Relaxed structures: Pnma GeS(100) on P21/c Ba3As14(001)

6 cells of GeS(100) on 1 of Ba3As14(001), with [010] along [100]; the film is strained by +3.4% and −4.5% in the plane and +0.9% along its normal. The learned potential PET-MAD placed the film on the substrate, for up to three pairs of terminations. DFT then relaxed up to 6 Å on each side of the interface, with the rest of the substrate held and the rest of the film rigid, and the same atoms of each slab alone.

The interface (70 As, 15 Ba, 60 Ge and 60 S atoms), relaxed in r2SCAN+rVV10:
205
Lattice="6.8782 0 0 0 13.6813 0 0 0 69.12" pbc="T T F"
As 2.938 2.394 7.301
As 4.128 0.272 7.622
As 4.498 4.131 7.551
As 6.38 0.873 7.909
As 6.065 3.023 8.996
As 2.968 1.213 9.591
Ba 2.201 4.527 9.868
As 4.574 2.401 10.862
Ba 0.149 0.08 11.034
As 2.186 11.069 11.333
As 3.774 12.559 12.321
As 0.848 3.049 12.451
As 6.142 4.858 12.476
Ba 4.745 9.083 12.654
As 2.92 6.112 12.839
As 0.65 6.886 12.92
As 0.808 10.695 13.297
As 2.565 3.901 13.902
As 2.634 0.049 14.238
As 0.395 12.864 14.341
As 4.06 11.727 14.714
Ba 5.495 2.136 14.824
As 6.44 5.762 14.831
As 2.517 9.876 14.789
As 1.138 4.287 15.849
Ba 3.391 6.841 16.109
As 5.644 9.394 16.368
As 4.265 3.805 17.428
As 0.342 7.919 17.386
Ba 1.287 11.545 17.393
As 2.722 1.954 17.503
As 6.387 0.817 17.876
As 4.148 13.632 17.98
As 4.247 9.832 18.327
As 5.991 2.991 18.924
As 6.089 6.791 19.272
As 3.85 7.658 19.375
As 0.637 8.795 19.748
As 5.972 10.646 19.823
As 3.017 1.078 19.865
Ba 2.072 4.705 19.858
As 4.593 2.554 20.883
Ba 6.846 0 21.142
As 2.221 11.128 21.402
Ba 4.742 8.977 22.427
As 3.797 12.603 22.42
As 0.842 3.035 22.462
As 6.177 4.887 22.537
As 2.964 6.024 22.91
As 0.725 6.89 23.013
As 0.824 10.69 23.361
As 2.567 3.85 23.958
As 2.666 0.049 24.305
As 0.427 12.864 24.409
As 4.092 11.727 24.782
Ba 5.527 2.136 24.891
As 6.472 5.762 24.899
As 2.549 9.876 24.857
As 1.17 4.287 25.916
Ba 3.423 6.841 26.176
As 5.676 9.394 26.436
As 4.297 3.805 27.496
As 0.374 7.919 27.454
Ba 1.319 11.545 27.461
As 2.754 1.954 27.57
As 6.419 0.817 27.944
As 4.169 0 28.16
As 4.249 9.779 28.386
As 6.044 2.998 28.944
As 6.142 6.798 29.352
As 3.873 7.577 29.425
Ba 2.074 4.635 29.653
As 0.665 8.828 29.806
As 5.975 10.659 29.822
As 3.097 1.188 30.046
As 4.709 2.699 30.945
As 2.171 11.204 31.328
Ba 6.759 13.618 31.36
Ba 4.617 9.191 32.412
As 3.755 12.564 32.497
As 0.75 10.627 33.295
As 0.366 12.73 34.433
As 2.595 13.556 34.45
As 2.403 9.67 34.765
As 3.927 11.485 34.841
Ge 0.754 0.099 37.658
Ge 4.21 0.131 37.708
Ge 0.771 4.702 37.66
Ge 4.2 4.704 37.656
Ge 4.219 9.315 37.711
Ge 0.754 9.371 37.697
S 5.929 7.68 37.933
S 2.486 3.082 37.953
S 5.924 3.096 37.955
S 2.473 7.724 37.951
S 2.486 12.189 38.012
S 5.916 12.186 38.024
S 0.765 0.815 40.032
S 4.204 0.815 40.045
S 0.771 5.381 39.987
S 4.197 5.386 39.982
S 0.769 9.943 40.096
S 4.208 9.937 40.066
Ge 2.479 2.437 40.319
Ge 5.93 2.435 40.322
Ge 2.481 7.023 40.288
Ge 5.926 7.004 40.273
Ge 2.486 11.562 40.377
Ge 5.928 11.566 40.385
Ge 0.768 3.664 43.044
Ge 4.207 3.664 43.044
Ge 0.768 8.224 43.044
Ge 4.207 8.224 43.044
Ge 0.768 12.785 43.044
Ge 4.207 12.785 43.044
S 2.486 0.733 43.334
S 5.925 0.733 43.334
S 2.486 5.293 43.334
S 5.925 5.293 43.334
S 2.486 9.854 43.334
S 5.925 9.854 43.334
S 0.767 3.013 45.411
S 4.207 3.013 45.411
S 0.767 7.574 45.411
S 4.207 7.574 45.411
S 0.767 12.134 45.411
S 4.207 12.134 45.411
Ge 2.484 1.382 45.698
Ge 5.924 1.382 45.698
Ge 2.484 5.942 45.698
Ge 5.924 5.942 45.698
Ge 2.484 10.503 45.698
Ge 5.924 10.503 45.698
Ge 0.765 0.233 48.347
Ge 4.204 0.233 48.347
Ge 0.765 4.793 48.347
Ge 4.204 4.793 48.347
Ge 0.765 9.354 48.347
Ge 4.204 9.354 48.347
S 2.485 3.163 48.642
S 5.924 3.163 48.642
S 2.485 7.724 48.642
S 5.924 7.724 48.642
S 2.485 12.284 48.642
S 5.924 12.284 48.642
S 0.766 0.882 50.71
S 4.205 0.882 50.71
S 0.766 5.442 50.71
S 4.205 5.442 50.71
S 0.766 10.003 50.71
S 4.205 10.003 50.71
Ge 2.489 2.514 51.006
Ge 5.928 2.514 51.006
Ge 2.489 7.074 51.006
Ge 5.928 7.074 51.006
Ge 2.489 11.634 51.006
Ge 5.928 11.634 51.006
Ge 0.768 3.664 53.66
Ge 4.207 3.664 53.66
Ge 0.768 8.224 53.66
Ge 4.207 8.224 53.66
Ge 0.768 12.785 53.66
Ge 4.207 12.785 53.66
S 2.486 0.733 53.95
S 5.925 0.733 53.95
S 2.486 5.293 53.95
S 5.925 5.293 53.95
S 2.486 9.854 53.95
S 5.925 9.854 53.95
S 0.767 3.013 56.027
S 4.207 3.013 56.027
S 0.767 7.574 56.027
S 4.207 7.574 56.027
S 0.767 12.134 56.027
S 4.207 12.134 56.027
Ge 2.484 1.382 56.315
Ge 5.924 1.382 56.315
Ge 2.484 5.942 56.315
Ge 5.924 5.942 56.315
Ge 2.484 10.503 56.315
Ge 5.924 10.503 56.315
Ge 0.768 0.272 59.078
Ge 4.207 0.272 59.078
Ge 0.768 4.832 59.078
Ge 4.207 4.832 59.078
Ge 0.768 9.393 59.078
Ge 4.207 9.393 59.078
S 2.488 3.208 59.391
S 5.927 3.208 59.391
S 2.488 7.769 59.391
S 5.927 7.769 59.391
S 2.488 12.329 59.391
S 5.927 12.329 59.391
S 0.767 0.941 61.412
S 4.207 0.941 61.412
S 0.767 5.501 61.412
S 4.207 5.501 61.412
S 0.767 10.062 61.412
S 4.207 10.062 61.412
Ge 2.488 2.565 61.739
Ge 5.927 2.565 61.739
Ge 2.488 7.126 61.739
Ge 5.927 7.126 61.739
Ge 2.488 11.686 61.739
Ge 5.927 11.686 61.739

The strained slab of Pnma GeS(100) alone (60 Ge and 60 S atoms), relaxed in r2SCAN+rVV10:
120
Lattice="6.8782 0 0 0 13.6813 0 0 0 38.4" pbc="T T F"
Ge 0.775 0.187 7.175
Ge 4.215 0.189 7.173
Ge 0.775 4.749 7.174
Ge 4.215 4.749 7.173
Ge 0.775 9.308 7.175
Ge 4.215 9.309 7.173
S 2.495 3.133 7.474
S 5.934 3.133 7.474
S 2.496 7.693 7.474
S 5.933 7.692 7.473
S 2.496 12.254 7.474
S 5.933 12.254 7.474
S 0.776 0.839 9.518
S 4.215 0.839 9.517
S 0.776 5.399 9.518
S 4.215 5.4 9.517
S 0.776 9.959 9.518
S 4.215 9.959 9.517
Ge 2.496 2.463 9.82
Ge 5.935 2.463 9.819
Ge 2.495 7.023 9.82
Ge 5.935 7.023 9.819
Ge 2.495 11.583 9.82
Ge 5.935 11.583 9.819
Ge 0.774 3.586 12.563
Ge 4.213 3.586 12.563
Ge 0.774 8.147 12.563
Ge 4.213 8.147 12.563
Ge 0.774 12.707 12.563
Ge 4.213 12.707 12.563
S 2.492 0.656 12.853
S 5.931 0.656 12.853
S 2.492 5.216 12.853
S 5.931 5.216 12.853
S 2.492 9.777 12.853
S 5.931 9.777 12.853
S 0.774 2.936 14.93
S 4.213 2.936 14.93
S 0.774 7.496 14.93
S 4.213 7.496 14.93
S 0.774 12.057 14.93
S 4.213 12.057 14.93
Ge 2.491 1.304 15.217
Ge 5.93 1.304 15.217
Ge 2.491 5.865 15.217
Ge 5.93 5.865 15.217
Ge 2.491 10.425 15.217
Ge 5.93 10.425 15.217
Ge 0.771 0.155 17.867
Ge 4.21 0.155 17.867
Ge 0.771 4.716 17.867
Ge 4.21 4.716 17.867
Ge 0.771 9.276 17.867
Ge 4.21 9.276 17.867
S 2.491 3.086 18.162
S 5.93 3.086 18.162
S 2.491 7.646 18.162
S 5.93 7.646 18.162
S 2.491 12.207 18.162
S 5.93 12.207 18.162
S 0.772 0.804 20.23
S 4.211 0.804 20.23
S 0.772 5.365 20.23
S 4.211 5.365 20.23
S 0.772 9.925 20.23
S 4.211 9.925 20.23
Ge 2.495 2.436 20.525
Ge 5.934 2.436 20.525
Ge 2.495 6.997 20.525
Ge 5.934 6.997 20.525
Ge 2.495 11.557 20.525
Ge 5.934 11.557 20.525
Ge 0.774 3.586 23.18
Ge 4.213 3.586 23.18
Ge 0.774 8.147 23.18
Ge 4.213 8.147 23.18
Ge 0.774 12.707 23.18
Ge 4.213 12.707 23.18
S 2.492 0.656 23.469
S 5.931 0.656 23.469
S 2.492 5.216 23.469
S 5.931 5.216 23.469
S 2.492 9.777 23.469
S 5.931 9.777 23.469
S 0.774 2.936 25.547
S 4.213 2.936 25.547
S 0.774 7.496 25.547
S 4.213 7.496 25.547
S 0.774 12.057 25.547
S 4.213 12.057 25.547
Ge 2.491 1.304 25.834
Ge 5.93 1.304 25.834
Ge 2.491 5.865 25.834
Ge 5.93 5.865 25.834
Ge 2.491 10.425 25.834
Ge 5.93 10.425 25.834
Ge 0.774 0.195 28.597
Ge 4.214 0.195 28.597
Ge 0.774 4.755 28.597
Ge 4.214 4.755 28.597
Ge 0.774 9.316 28.597
Ge 4.214 9.316 28.597
S 2.494 3.131 28.911
S 5.933 3.131 28.911
S 2.494 7.691 28.911
S 5.933 7.691 28.911
S 2.494 12.252 28.911
S 5.933 12.252 28.911
S 0.774 0.863 30.931
S 4.213 0.863 30.931
S 0.774 5.424 30.931
S 4.213 5.424 30.931
S 0.774 9.984 30.931
S 4.213 9.984 30.931
Ge 2.494 2.488 31.258
Ge 5.933 2.488 31.258
Ge 2.494 7.048 31.258
Ge 5.933 7.048 31.258
Ge 2.494 11.609 31.258
Ge 5.933 11.609 31.258
